Relaxed structures from a DFT study of interstitial Li at the inversion domain boundary of the type IDB* on (10-10) in ZnO (P63mc)

They can include metastable forms and reference structures, such as a clean host or a free molecule. Learned potentials proposed many of the starting structures, and made any amorphous part.

A guest at one site (LiO144Zn144, charge +1), relaxed in r2SCAN:
289
Lattice="9.7068 0 0 0 10.4233 0 0 0 33.7427" pbc="T T T"
O 6.471 3.225 0.842
Zn 6.471 5.204 0.846
Zn 3.247 10.399 0.846
Zn 9.696 10.399 0.846
O 0.004 3.211 0.876
O 3.232 3.211 0.876
Zn 3.242 5.19 0.854
Zn 9.701 5.19 0.854
O 0.004 8.424 0.875
O 3.232 8.424 0.875
O 6.471 8.437 0.882
Zn 6.471 10.411 0.886
Zn 4.867 2.579 1.748
Zn 8.076 2.579 1.748
O 1.618 0.6 1.786
O 4.842 0.605 1.839
O 8.101 0.605 1.839
Zn 1.618 2.578 1.792
O 1.618 5.788 1.812
O 4.856 5.834 1.797
O 8.087 5.834 1.797
Zn 1.618 7.761 1.769
Zn 4.853 7.812 1.795
Zn 8.09 7.812 1.795
O 4.913 3.236 3.623
O 8.029 3.236 3.623
Zn 4.881 5.222 3.649
Zn 8.062 5.222 3.649
Zn 1.618 10.31 3.575
O 1.618 3.157 3.708
Zn 1.618 5.16 3.664
O 1.618 8.37 3.668
O 4.837 8.436 3.686
O 8.105 8.436 3.686
Zn 4.818 10.414 3.704
Zn 8.125 10.414 3.704
Zn 3.344 2.662 4.522
Zn 9.599 2.662 4.522
O 6.471 0.587 4.619
Zn 6.471 2.557 4.603
O 3.24 5.771 4.605
O 6.471 5.836 4.621
O 9.703 5.771 4.605
Zn 3.24 7.746 4.591
Zn 9.703 7.746 4.591
Zn 6.471 7.814 4.592
O 0.078 0.633 4.669
O 3.158 0.633 4.669
Li 1.618 1.363 5.58
O 0.03 3.165 6.444
O 3.206 3.165 6.444
O 6.471 3.193 6.465
Zn 3.25 5.173 6.483
Zn 6.471 5.177 6.487
Zn 9.692 5.173 6.483
O 0.002 8.36 6.476
O 3.234 8.36 6.476
O 6.471 8.411 6.475
Zn 6.471 10.388 6.501
Zn 3.303 10.302 6.572
Zn 9.639 10.302 6.572
O 1.618 0.642 7.32
O 4.87 0.578 7.421
O 8.073 0.578 7.421
Zn 4.846 2.607 7.388
Zn 8.097 2.607 7.388
O 1.618 5.705 7.421
O 4.854 5.757 7.409
O 8.089 5.757 7.409
Zn 1.618 7.744 7.392
Zn 4.872 7.78 7.396
Zn 8.071 7.78 7.396
Zn 1.618 2.824 7.54
Zn 1.618 0.634 9.333
O 4.848 2.659 9.346
O 8.094 2.659 9.346
O 1.618 7.85 9.341
O 4.854 7.857 9.35
O 8.088 7.857 9.35
Zn 4.86 0.634 9.404
Zn 8.082 0.634 9.404
O 1.618 2.66 9.422
Zn 1.618 5.829 9.412
Zn 4.855 5.829 9.392
Zn 8.088 5.829 9.392
O 0.015 0.024 10.254
O 3.22 0.024 10.254
O 6.471 0.019 10.292
Zn 3.263 3.261 10.322
Zn 6.471 3.255 10.277
Zn 9.679 3.261 10.322
O 3.24 5.233 10.296
O 6.471 5.231 10.288
O 9.703 5.233 10.296
Zn 0.001 8.464 10.27
Zn 3.235 8.464 10.27
Zn 6.471 8.46 10.278
O 6.471 2.63 12.139
O 0 7.847 12.135
O 3.235 7.847 12.135
O 6.471 7.841 12.142
Zn 0.005 0.645 12.155
Zn 3.23 0.645 12.155
Zn 6.471 0.656 12.178
O 3.239 2.62 12.164
O 9.703 2.62 12.164
Zn 3.237 5.874 12.18
Zn 6.471 5.867 12.173
Zn 9.705 5.874 12.18
O 1.618 0.018 13.074
O 4.848 0.02 13.073
O 8.094 0.02 13.073
Zn 1.618 3.253 13.099
Zn 4.86 3.254 13.099
Zn 8.083 3.254 13.099
O 1.618 5.232 13.081
O 4.854 5.231 13.083
O 8.088 5.231 13.083
Zn 1.618 8.465 13.087
Zn 4.854 8.465 13.086
Zn 8.088 8.465 13.086
O 1.618 7.835 14.943
O 4.853 7.837 14.943
O 8.089 7.837 14.943
Zn 1.618 0.646 14.956
Zn 4.851 0.645 14.957
Zn 8.091 0.645 14.957
O 1.618 2.623 14.953
O 4.855 2.622 14.952
O 8.087 2.622 14.952
Zn 1.618 5.857 14.964
Zn 4.854 5.859 14.964
Zn 8.088 5.859 14.964
O 0.001 0.017 15.878
O 3.234 0.017 15.877
O 6.471 0.017 15.875
Zn 3.236 3.251 15.892
Zn 6.471 3.251 15.896
Zn 9.706 3.251 15.892
O -0.001 5.229 15.881
O 3.236 5.229 15.881
O 6.471 5.229 15.882
Zn 0 8.463 15.887
Zn 3.235 8.463 15.887
Zn 6.471 8.463 15.887
O 0 7.836 17.747
O 3.235 7.836 17.747
O 6.471 7.837 17.746
Zn 0 0.646 17.754
Zn 3.235 0.646 17.754
Zn 6.471 0.645 17.752
O 0 2.624 17.751
O 3.236 2.624 17.751
O 6.471 2.623 17.753
Zn 0 5.858 17.757
Zn 3.235 5.858 17.757
Zn 6.471 5.859 17.758
O 1.618 0.02 18.68
O 4.853 0.02 18.679
O 8.089 0.02 18.679
Zn 1.618 3.254 18.686
Zn 4.853 3.254 18.687
Zn 8.089 3.254 18.687
O 1.618 5.232 18.681
O 4.853 5.232 18.682
O 8.089 5.232 18.682
Zn 1.618 8.466 18.684
Zn 4.853 8.466 18.684
Zn 8.089 8.466 18.684
O 1.618 7.842 20.549
O 4.853 7.843 20.549
O 8.089 7.843 20.549
Zn 1.618 0.652 20.552
Zn 4.853 0.652 20.551
Zn 8.089 0.652 20.551
O 1.618 2.63 20.551
O 4.853 2.63 20.552
O 8.089 2.63 20.552
Zn 1.618 5.864 20.553
Zn 4.853 5.864 20.553
Zn 8.089 5.864 20.553
O 0 0.029 21.48
O 3.236 0.029 21.48
O 6.471 0.029 21.48
Zn 0 3.266 21.476
Zn 3.235 3.266 21.476
Zn 6.471 3.266 21.476
O 0 5.241 21.481
O 3.235 5.241 21.481
O 6.471 5.24 21.481
Zn 0 8.478 21.475
Zn 3.236 8.478 21.475
Zn 6.471 8.478 21.475
O 0 2.637 23.348
O 3.236 2.636 23.348
O 6.471 2.637 23.348
O 0 7.849 23.348
O 3.236 7.849 23.348
O 6.471 7.849 23.348
Zn 0 0.657 23.355
Zn 3.236 0.657 23.355
Zn 6.471 0.657 23.355
Zn 0 5.869 23.355
Zn 3.236 5.869 23.355
Zn 6.471 5.869 23.355
O 1.618 0.057 24.269
O 4.853 0.057 24.268
O 8.089 0.057 24.268
Zn 1.618 3.241 24.253
Zn 4.853 3.241 24.254
Zn 8.089 3.241 24.254
O 1.618 5.269 24.267
O 4.853 5.269 24.267
O 8.089 5.269 24.267
Zn 1.618 8.453 24.255
Zn 4.853 8.453 24.255
Zn 8.089 8.453 24.255
Zn 1.618 0.028 26.232
Zn 4.853 0.028 26.231
Zn 8.09 0.028 26.231
O 1.618 3.211 26.226
O 4.854 3.211 26.226
O 8.089 3.211 26.226
Zn 1.618 5.24 26.23
Zn 4.853 5.24 26.23
Zn 8.09 5.24 26.23
O 1.618 8.423 26.228
O 4.854 8.423 26.227
O 8.089 8.423 26.227
O 6.471 0.628 27.149
Zn 0.001 2.607 27.126
Zn 3.235 2.607 27.126
Zn 6.472 2.608 27.127
O 0.001 5.84 27.147
O 3.236 5.84 27.147
O 6.472 5.84 27.147
Zn 0 7.82 27.13
Zn 3.236 7.82 27.13
Zn 6.472 7.82 27.129
O 0 0.627 27.15
O 3.236 0.627 27.15
O 0.002 3.228 29.013
O 3.235 3.228 29.013
O 6.472 3.228 29.014
Zn 0.001 5.203 29.007
Zn 3.235 5.203 29.007
Zn 6.472 5.203 29.008
O 0 8.44 29.017
O 3.236 8.44 29.017
O 6.472 8.44 29.016
Zn -0.001 10.414 29.011
Zn 3.237 10.414 29.011
Zn 6.472 10.414 29.008
O 1.618 0.622 29.948
O 4.856 0.622 29.95
O 8.087 0.622 29.95
Zn 1.618 2.6 29.93
Zn 4.852 2.6 29.926
Zn 8.091 2.6 29.926
O 1.618 5.834 29.946
O 4.853 5.835 29.943
O 8.09 5.835 29.943
Zn 1.618 7.812 29.932
Zn 4.854 7.812 29.934
Zn 8.089 7.813 29.934
O 1.618 3.225 31.813
O 4.849 3.225 31.809
O 8.094 3.225 31.809
Zn 1.618 5.202 31.799
Zn 4.854 5.203 31.797
Zn 8.089 5.203 31.797
O 1.618 8.435 31.817
O 4.855 8.437 31.818
O 8.089 8.437 31.818
Zn 1.618 10.412 31.801
Zn 4.86 10.413 31.804
Zn 8.083 10.413 31.804
O 3.239 0.617 32.746
O 9.704 0.617 32.746
Zn 0.003 2.595 32.727
Zn 3.234 2.595 32.727
Zn 6.472 2.591 32.706
O 0.001 5.826 32.748
O 3.236 5.826 32.748
O 6.472 5.834 32.739
Zn -0.001 7.803 32.729
Zn 3.237 7.803 32.729
Zn 6.472 7.811 32.738
O 6.472 0.613 32.77

A guest at one site (LiO144Zn144, charge +1), relaxed in r2SCAN:
289
Lattice="9.7068 0 0 0 10.4233 0 0 0 33.7427" pbc="T T T"
Zn 3.265 5.17 0.819
Zn 9.678 5.17 0.819
O 0.01 3.196 0.893
O 3.226 3.196 0.893
O 6.471 3.205 0.864
Zn 6.471 5.183 0.867
O 3.247 8.427 0.864
O 6.471 8.405 0.877
O 9.696 8.427 0.864
Zn 0 10.405 0.863
Zn 3.236 10.405 0.863
Zn 6.471 10.382 0.859
O 1.618 5.831 1.703
Zn 1.618 7.816 1.748
O 1.618 0.601 1.833
O 4.856 0.584 1.818
O 8.087 0.584 1.818
Zn 1.618 2.578 1.832
Zn 4.864 2.559 1.773
Zn 8.079 2.559 1.773
O 4.846 5.794 1.82
O 8.097 5.794 1.82
Zn 4.852 7.773 1.787
Zn 8.09 7.773 1.787
Zn 1.618 5.278 3.51
O 4.867 3.187 3.657
O 8.075 3.187 3.657
Zn 4.844 5.166 3.678
Zn 8.099 5.166 3.678
O 1.618 8.347 3.664
O 4.848 8.365 3.68
O 8.095 8.365 3.68
Zn 1.618 10.325 3.665
Zn 4.867 10.339 3.662
Zn 8.076 10.339 3.662
O 1.618 3.234 3.757
Zn 3.312 2.462 4.538
Zn 9.631 2.462 4.538
O 0.001 0.528 4.61
O 3.235 0.528 4.61
O 6.471 0.573 4.599
Zn 6.471 2.543 4.586
O 0.046 5.736 4.638
O 3.19 5.736 4.638
O 6.471 5.783 4.615
Zn 0 7.739 4.603
Zn 3.236 7.739 4.603
Zn 6.471 7.761 4.611
Li 1.618 4.003 5.508
O 0.08 3.242 6.418
O 3.156 3.242 6.418
Zn 6.471 0.003 6.49
O 6.471 3.193 6.457
Zn 6.471 5.168 6.485
O 3.242 8.373 6.475
O 6.471 8.444 6.467
O 9.701 8.373 6.475
Zn 0.002 10.356 6.5
Zn 3.234 10.356 6.5
Zn 3.339 5.281 6.576
Zn 9.603 5.281 6.576
O 1.618 0.531 7.425
O 4.838 0.602 7.381
O 8.105 0.602 7.381
Zn 4.819 2.626 7.354
Zn 8.124 2.626 7.354
O 1.618 5.745 7.379
Zn 1.618 7.81 7.399
Zn 4.88 7.862 7.422
Zn 8.063 7.862 7.422
Zn 1.618 2.525 7.477
O 4.916 5.821 7.452
O 8.027 5.821 7.452
O 4.843 2.681 9.314
O 8.1 2.681 9.314
Zn 1.618 0.593 9.42
Zn 4.851 0.652 9.367
Zn 8.092 0.652 9.367
O 1.618 2.631 9.396
Zn 1.618 5.836 9.384
Zn 4.868 5.87 9.435
Zn 8.075 5.87 9.435
O 1.618 7.859 9.35
O 4.859 7.889 9.371
O 8.083 7.889 9.371
O 3.252 0.026 10.287
O 9.69 0.026 10.287
O 6.471 0.058 10.267
Zn 3.247 3.265 10.29
Zn 6.471 3.258 10.252
Zn 9.696 3.265 10.29
O 0.001 5.244 10.282
O 3.235 5.244 10.282
O 6.471 5.237 10.314
Zn 0.003 8.471 10.289
Zn 3.233 8.471 10.289
Zn 6.471 8.505 10.301
O 3.241 2.639 12.146
O 6.471 2.645 12.122
O 9.702 2.639 12.146
O 0.002 7.849 12.149
O 3.234 7.849 12.149
Zn 3.241 0.666 12.173
Zn 6.471 0.671 12.163
Zn 9.702 0.666 12.173
Zn 0.003 5.875 12.176
Zn 3.233 5.875 12.176
Zn 6.471 5.881 12.192
O 6.471 7.856 12.152
O 1.618 0.031 13.075
O 4.859 0.032 13.079
O 8.084 0.032 13.079
Zn 1.618 3.26 13.089
Zn 4.861 3.265 13.087
Zn 8.082 3.265 13.087
O 1.618 5.238 13.082
O 4.85 5.242 13.086
O 8.093 5.242 13.086
Zn 1.618 8.476 13.095
Zn 4.851 8.477 13.095
Zn 8.091 8.477 13.095
O 1.618 2.632 14.945
O 4.856 2.634 14.943
O 8.087 2.634 14.943
O 1.618 7.844 14.949
O 4.853 7.845 14.95
O 8.09 7.845 14.95
Zn 1.618 0.655 14.959
Zn 4.855 0.657 14.961
Zn 8.087 0.657 14.961
Zn 1.618 5.866 14.963
Zn 4.852 5.868 14.967
Zn 8.091 5.868 14.967
O 0 0.027 15.878
O 3.236 0.027 15.878
O 6.471 0.026 15.881
Zn -0.001 3.259 15.887
Zn 3.237 3.259 15.887
Zn 6.471 3.261 15.89
O 0.001 5.236 15.883
O 3.235 5.236 15.883
O 6.471 5.238 15.882
Zn 0.001 8.472 15.892
Zn 3.235 8.472 15.892
Zn 6.471 8.472 15.892
O 0 2.632 17.747
O 3.236 2.632 17.747
O 6.471 2.632 17.749
Zn 0 0.654 17.755
Zn 3.236 0.654 17.755
Zn 6.471 0.654 17.757
Zn 0.001 5.865 17.758
Zn 3.235 5.865 17.758
Zn 6.471 5.866 17.758
O 0 7.843 17.75
O 3.236 7.843 17.75
O 6.471 7.843 17.75
O 1.618 0.027 18.68
O 4.853 0.027 18.681
O 8.09 0.027 18.681
Zn 1.618 3.26 18.684
Zn 4.853 3.261 18.685
Zn 8.09 3.261 18.685
O 1.618 5.238 18.682
O 4.853 5.238 18.682
O 8.089 5.238 18.682
Zn 1.618 8.473 18.687
Zn 4.854 8.473 18.687
Zn 8.089 8.473 18.687
O 1.618 2.636 20.549
O 4.853 2.636 20.55
O 8.089 2.636 20.55
Zn 1.618 0.657 20.552
Zn 4.853 0.657 20.553
Zn 8.089 0.657 20.553
Zn 1.618 5.869 20.554
Zn 4.854 5.869 20.554
Zn 8.089 5.869 20.554
O 1.618 7.847 20.551
O 4.854 7.847 20.551
O 8.089 7.847 20.551
O 0 0.033 21.481
O 3.236 0.033 21.481
O 6.471 0.033 21.481
Zn 0.001 3.27 21.475
Zn 3.235 3.27 21.475
Zn 6.471 3.27 21.476
O 0 5.244 21.481
O 3.236 5.244 21.481
O 6.471 5.244 21.481
Zn 0 8.482 21.476
Zn 3.236 8.482 21.476
Zn 6.471 8.482 21.476
O 0 2.639 23.347
O 3.236 2.639 23.347
O 6.471 2.639 23.347
O 0 7.851 23.348
O 3.236 7.851 23.348
O 6.471 7.851 23.348
Zn 0 0.66 23.356
Zn 3.236 0.66 23.356
Zn 6.471 0.659 23.356
Zn 0 5.871 23.355
Zn 3.236 5.871 23.355
Zn 6.471 5.871 23.355
O 1.618 0.059 24.269
O 4.854 0.059 24.269
O 8.089 0.06 24.269
Zn 1.618 3.242 24.254
Zn 4.854 3.241 24.254
Zn 8.089 3.241 24.254
O 1.618 5.27 24.268
O 4.853 5.269 24.266
O 8.089 5.269 24.266
Zn 1.618 8.455 24.255
Zn 4.853 8.455 24.254
Zn 8.089 8.455 24.254
Zn 1.618 0.028 26.232
Zn 4.854 0.028 26.232
Zn 8.089 0.028 26.232
O 1.618 3.21 26.227
O 4.854 3.21 26.228
O 8.089 3.21 26.228
Zn 1.618 5.239 26.23
Zn 4.853 5.239 26.228
Zn 8.09 5.239 26.228
O 1.618 8.422 26.227
O 4.853 8.423 26.226
O 8.09 8.423 26.226
Zn 0 2.607 27.129
Zn 3.236 2.607 27.129
Zn 6.471 2.606 27.129
O 0 5.839 27.147
O 3.236 5.839 27.147
O 6.471 5.839 27.144
Zn 0 7.819 27.128
Zn 3.236 7.819 27.128
Zn 6.471 7.819 27.126
O 0 0.627 27.151
O 3.236 0.627 27.151
O 6.471 0.626 27.151
O 0.001 3.224 29.017
O 3.235 3.224 29.017
O 6.471 3.222 29.019
Zn -0.001 5.199 29.006
Zn 3.237 5.199 29.006
Zn 6.471 5.196 29
O 0 8.437 29.015
O 3.236 8.437 29.015
O 6.471 8.437 29.012
Zn 0 10.411 29.011
Zn 3.236 10.411 29.011
Zn 6.471 10.411 29.011
O 1.618 0.618 29.95
O 4.853 0.617 29.95
Zn 1.618 2.596 29.935
Zn 4.852 2.594 29.933
Zn 8.091 2.594 29.933
O 1.618 5.83 29.94
O 4.857 5.829 29.94
O 8.086 5.829 29.94
Zn 1.618 7.808 29.929
Zn 4.855 7.807 29.928
Zn 8.088 7.807 29.928
O 8.089 0.617 29.95
O 1.618 3.22 31.821
O 4.849 3.215 31.82
O 8.094 3.215 31.82
Zn 1.618 5.197 31.792
Zn 4.863 5.192 31.79
Zn 8.079 5.192 31.79
O 1.618 8.429 31.815
O 4.858 8.429 31.812
O 8.085 8.429 31.812
Zn 1.618 10.406 31.803
Zn 4.853 10.406 31.804
Zn 8.09 10.406 31.804
Zn 0.005 2.584 32.737
Zn 3.231 2.584 32.737
Zn 6.471 2.581 32.723
O 3.243 5.821 32.727
O 9.7 5.821 32.727
Zn 3.24 7.8 32.722
Zn 6.471 7.795 32.73
Zn 9.703 7.8 32.722
O 0.001 0.609 32.754
O 3.235 0.609 32.754
O 6.471 0.604 32.754
O 6.471 5.816 32.756
